Relaxed structures from a DFT study of the gas-phase ligand exchange IrF6 + SiH2Cl2 → IrHF5 + SiHCl2F

They can include metastable forms and fragments. Learned potentials proposed many of the starting structures.

The products' complex (2 Cl, 6 F, 2 H, 1 Ir and 1 Si atoms, quartet), relaxed in ωB97X-D3(BJ):
12
pbc="F F F"
Ir -1.746 -0.694 -0.098
F -2.594 -0.767 1.62
F -3.276 -0.305 -1.028
F -2.005 -2.473 -0.45
F -1.416 1.103 0.096
F 2.937 -0.474 0.68
F -0.123 -1.083 0.68
Cl 3.868 2.269 0.216
Si 2.355 0.929 0.235
H 1.299 1.355 1.154
H -0.922 -0.593 -1.453
Cl 1.623 0.734 -1.652
